Relaxed surfaces of Hf2TiSnO8 (P2)

Miller indices refer to the conventional cell with roughly a = 4.8 Å, b = 5.7 Å, c = 5.1 Å, beta = 90.5°. A slab's termination, or an adsorbate's site, needn't be the most stable one. Unless it was free, the lattice is the bulk crystal's, which may come from another functional.

A (100) slab (6 Hf, 24 O, 3 Sn and 3 Ti atoms), relaxed in r2SCAN+rVV10 with the first 16 atoms held:
36
Lattice="5.1147 0 0 0 5.6336 0 0 0 29.2094" pbc="T T F"
O 0.858 0.638 12.126
O 3.433 5.057 12.066
O 3.596 2.21 12.318
O 0.956 3.374 12.292
Ti 0.079 1.788 13.384
Sn 2.636 3.759 13.384
O 1.677 2.21 14.449
O 4.317 3.374 14.475
O 4.414 0.638 14.641
O 1.84 5.057 14.701
Hf 2.715 1.044 15.779
Hf 0.158 4.574 15.779
O 1.016 0.638 16.918
O 3.591 5.057 16.858
O 3.754 2.21 17.11
O 1.113 3.374 17.084
O 0.737 3.245 7.528
O 3.402 2.213 7.595
Ti 4.86 2.101 8.601
Sn 2.328 3.573 8.625
O 4.083 3.469 9.711
O 4.258 0.652 9.832
O 1.45 2.207 9.809
O 1.673 5.069 9.798
Hf 2.605 1.032 10.968
Hf 0.03 4.648 11.009
Ti 0.259 1.832 18.168
Sn 2.815 3.726 18.179
O 4.545 0.607 19.343
O 1.801 2.252 19.279
O 4.447 3.324 19.348
O 1.971 5.052 19.416
Hf 0.161 4.822 20.544
Hf 2.723 0.856 20.564
O 1.16 0.567 21.615
O 3.731 5.155 21.629

A (100) slab (10 Hf, 40 O, 5 Sn and 5 Ti atoms), relaxed in r2SCAN+rVV10 with the first 24 atoms held:
60
Lattice="5.1147 0 0 0 5.6336 0 0 0 38.7931" pbc="T T F"
O 4.414 0.638 14.641
O 1.84 5.057 14.701
Hf 2.715 1.044 15.779
Hf 0.158 4.574 15.779
O 1.016 0.638 16.918
O 3.591 5.057 16.858
O 3.754 2.21 17.11
O 1.113 3.374 17.084
Ti 0.237 1.788 18.175
Sn 2.794 3.759 18.175
O 1.834 2.21 19.241
O 4.475 3.374 19.267
O 4.572 0.638 19.433
O 1.997 5.057 19.493
Hf 2.873 1.044 20.571
Hf 0.316 4.574 20.571
O 3.748 5.057 21.65
O 1.173 0.638 21.709
O 3.911 2.21 21.902
O 1.271 3.374 21.876
Ti 0.394 1.788 22.967
Sn 2.952 3.759 22.967
O 1.992 2.21 24.032
O 4.632 3.374 24.059
O 0.744 3.223 7.523
O 3.398 2.204 7.604
Ti 4.86 2.098 8.603
Sn 2.325 3.571 8.628
O 4.084 3.477 9.698
O 4.258 0.657 9.838
O 1.443 2.233 9.84
O 1.665 5.083 9.776
Hf 2.598 1.022 10.967
Hf 0.024 4.658 11.001
O 3.413 5.026 12.047
O 0.861 0.64 12.126
O 3.579 2.199 12.322
O 0.911 3.43 12.335
Ti 0.074 1.803 13.385
Sn 2.626 3.749 13.387
O 1.668 2.206 14.449
O 4.299 3.366 14.49
O 4.724 0.637 24.223
O 2.147 5.054 24.281
Hf 3.022 1.032 25.363
Hf 0.461 4.582 25.363
O 3.89 5.035 26.439
O 1.319 0.666 26.495
O 4.053 2.21 26.691
O 1.403 3.396 26.688
Ti 0.557 1.84 27.756
Sn 3.114 3.72 27.77
O 4.847 0.604 28.925
O 2.099 2.253 28.87
O 4.742 3.318 28.943
O 2.275 5.054 29.003
Hf 0.466 4.823 30.129
Hf 3.028 0.857 30.152
O 1.464 0.567 31.201
O 4.036 5.156 31.216

A (100) slab (20 Hf, 80 O, 10 Sn and 10 Ti atoms), relaxed in r2SCAN+rVV10 with the first 44 atoms held:
120
Lattice="5.1147 0 0 0 11.2672 0 0 0 38.9593" pbc="T T F"
O 1.016 0.638 15.826
O 3.591 5.057 15.766
O 1.016 6.272 15.826
O 3.591 10.691 15.766
O 3.754 2.21 16.018
O 1.113 3.374 15.992
O 3.754 7.844 16.018
O 1.113 9.007 15.992
Ti 0.237 1.788 17.084
Sn 2.794 3.759 17.084
Ti 0.237 7.422 17.084
Sn 2.794 9.392 17.084
O 1.834 2.21 18.149
O 1.834 7.844 18.149
O 4.475 3.374 18.175
O 4.475 9.007 18.175
O 4.572 0.638 18.342
O 4.572 6.272 18.342
O 1.997 5.057 18.401
O 1.997 10.691 18.401
Hf 2.873 1.044 19.48
Hf 0.316 4.574 19.48
Hf 2.873 6.677 19.48
Hf 0.316 10.208 19.48
O 1.173 0.638 20.618
O 3.748 5.057 20.558
O 1.173 6.272 20.618
O 3.748 10.691 20.558
O 3.911 2.21 20.81
O 1.271 3.374 20.784
O 3.911 7.844 20.81
O 1.271 9.007 20.784
Ti 0.394 1.788 21.876
Sn 2.952 3.759 21.876
Ti 0.394 7.422 21.876
Sn 2.952 9.392 21.876
O 1.992 2.21 22.941
O 1.992 7.844 22.941
O 4.632 3.374 22.967
O 4.632 9.007 22.967
O 4.73 0.638 23.133
O 4.73 6.272 23.133
O 2.155 5.057 23.193
O 2.155 10.691 23.193
O 3.877 0.251 8.612
O 4.098 6.076 8.649
O 1.398 10.983 8.564
O 0.881 2.412 8.732
O 3.435 3.216 8.736
O 2.045 7.915 8.671
O 4.669 8.902 8.728
Sn 2.857 9.719 8.709
O 1.315 5.43 8.809
Ti 0.306 7.229 9.043
Hf 2.54 1.656 9.41
Hf 5.103 3.96 9.45
Hf 2.691 6.205 10.03
Hf 0.093 10.747 10.046
O 3.241 10.361 10.703
O 0.751 6.744 10.835
O 3.627 4.811 11.02
O 1.004 0.883 11.08
O 3.609 2.09 11.233
O 0.952 3.498 11.241
O 3.439 7.703 11.276
O 0.748 9.267 11.273
Ti 0.066 1.889 12.318
Sn 2.642 3.679 12.323
Sn 2.523 9.353 12.261
Ti 5.064 7.544 12.357
O 1.67 2.248 13.435
O 4.303 3.35 13.443
O 1.592 7.863 13.376
O 4.211 9.011 13.395
O 4.421 0.615 13.527
O 1.843 5.081 13.577
O 4.407 6.279 13.556
O 1.838 10.691 13.608
Hf 2.733 1.036 14.68
Hf 0.175 4.58 14.69
Hf 2.702 6.682 14.685
Hf 0.156 10.217 14.683
Hf 3.031 1.049 24.276
Hf 0.467 4.574 24.278
Hf 3.03 6.675 24.27
Hf 0.481 10.205 24.268
O 3.898 5.052 25.349
O 1.333 0.637 25.4
O 1.351 6.254 25.416
O 3.931 10.711 25.357
O 4.014 2.224 25.638
O 1.38 3.392 25.626
O 4.061 7.854 25.596
O 1.43 9.003 25.574
Ti 0.555 7.422 26.647
Sn 3.117 9.398 26.637
Ti 0.52 1.761 26.664
Sn 3.075 3.773 26.679
O 2.006 2.224 27.82
O 2.135 7.859 27.819
O 4.74 8.977 27.835
O 4.675 3.393 27.93
O 4.973 6.336 27.914
O 5.008 0.739 28.046
O 2.343 10.616 27.994
O 2.555 4.979 28.197
Hf 1.099 9.372 29.322
Hf 3.638 7.447 29.363
Hf 3.641 0.027 29.493
Ti 0.995 1.93 29.489
Hf 1.059 5.629 29.521
Sn 3.567 3.706 29.656
O 0.356 7.655 30.074
O 2.949 9.22 30.067
O 4.38 1.96 30.248
O 1.656 3.562 30.177
O 2.036 0.84 30.343
O 0.037 10.532 30.409
O 4.626 5.039 30.534
O 2.513 6.394 30.513
